Relaxed structures: I4/mmm In(001) on Fm-3m SrO(100)

5 cells of In(001) on 4 of SrO(100), with [2-10] along [011]; the film is strained by −1.5% and −1.5% in the plane and +3.6% along its normal. The learned potential PET-MAD placed the film on the substrate, for up to three pairs of terminations. DFT then relaxed up to 6 Å on each side of the interface, with the rest of the substrate held and the rest of the film rigid, and the same atoms of each slab alone.

The interface (In25O28Sr28), relaxed in r2SCAN+rVV10:
81
Lattice="7.2816 0 0 0 7.2816 0 0 0 43.2" pbc="T T F"
Sr 0 0 7.585
Sr 3.64 0 7.585
Sr 0 3.641 7.585
Sr 3.64 3.641 7.585
O 1.819 1.816 7.656
O 5.46 1.816 7.656
O 1.819 5.457 7.656
O 5.46 5.457 7.656
O 3.639 0.001 10.137
O 7.28 0.001 10.137
Sr 1.821 1.822 10.135
Sr 5.462 1.822 10.135
O 3.639 3.642 10.137
O 7.28 3.642 10.137
Sr 1.821 5.463 10.135
Sr 5.462 5.463 10.135
Sr 0 0 12.717
Sr 3.641 0 12.717
O 1.82 1.82 12.717
O 5.461 1.82 12.717
Sr 0 3.641 12.717
Sr 3.641 3.641 12.717
O 1.82 5.461 12.717
O 5.461 5.461 12.717
O 0 0 15.291
O 3.641 0 15.291
Sr 1.82 1.82 15.291
Sr 5.461 1.82 15.291
O 0 3.641 15.291
O 3.641 3.641 15.291
Sr 1.82 5.461 15.291
Sr 5.461 5.461 15.291
Sr 0 0 17.866
Sr 3.641 0 17.866
O 1.82 1.82 17.866
O 5.461 1.82 17.866
Sr 0 3.641 17.866
Sr 3.641 3.641 17.866
O 1.82 5.461 17.866
O 5.461 5.461 17.866
O 3.647 0.006 20.449
Sr 1.826 1.813 20.433
Sr 5.456 1.815 20.446
O 7.278 3.638 20.43
Sr 1.828 5.469 20.415
Sr 5.454 5.468 20.436
O 7.277 0.004 20.462
O 3.645 3.636 20.461
O 1.815 1.811 22.94
Sr 0.021 3.66 22.916
O 1.833 5.46 22.867
O 5.466 5.472 22.949
O 5.449 1.826 22.977
Sr 3.626 7.27 23.025
Sr 3.614 3.655 23.05
Sr 0.021 7.259 23.054
In 5.774 1.998 25.424
In 1.581 2.136 25.529
In 5.599 5.084 25.5
In 1.402 5.24 25.693
In 3.639 7.279 26.386
In 0.075 3.64 28.236
In 4.58 2.215 28.438
In 5.944 6.48 28.421
In 1.492 0.84 28.497
In 2.953 5.048 28.487
In 3.93 0.273 31.039
In 6.843 1.729 31.039
In 2.474 3.186 31.039
In 5.387 4.642 31.039
In 1.018 6.098 31.039
In 1.746 0.994 33.439
In 4.659 2.45 33.439
In 0.29 3.907 33.439
In 3.203 5.363 33.439
In 6.115 6.819 33.439
In 3.931 0.271 35.85
In 6.844 1.727 35.85
In 2.475 3.183 35.85
In 5.387 4.64 35.85
In 1.018 6.096 35.85

The strained slab of I4/mmm In(001) alone (In25), relaxed in r2SCAN+rVV10:
25
Lattice="7.2816 0 0 0 7.2816 0 0 0 23.04" pbc="T T F"
In 3.756 0.039 6.427
In 6.667 1.493 6.425
In 2.299 2.95 6.422
In 5.21 4.408 6.427
In 0.843 5.862 6.425
In 1.572 0.766 8.926
In 4.485 2.221 8.928
In 0.117 3.678 8.924
In 3.027 5.133 8.927
In 5.942 6.59 8.928
In 3.767 0.06 11.519
In 6.68 1.516 11.519
In 2.311 2.972 11.519
In 5.224 4.429 11.519
In 0.855 5.885 11.519
In 1.583 0.781 13.919
In 4.496 2.237 13.919
In 0.127 3.693 13.919
In 3.039 5.15 13.919
In 5.952 6.606 13.919
In 3.768 0.058 16.331
In 6.681 1.514 16.331
In 2.312 2.97 16.331
In 5.224 4.427 16.331
In 0.855 5.883 16.331
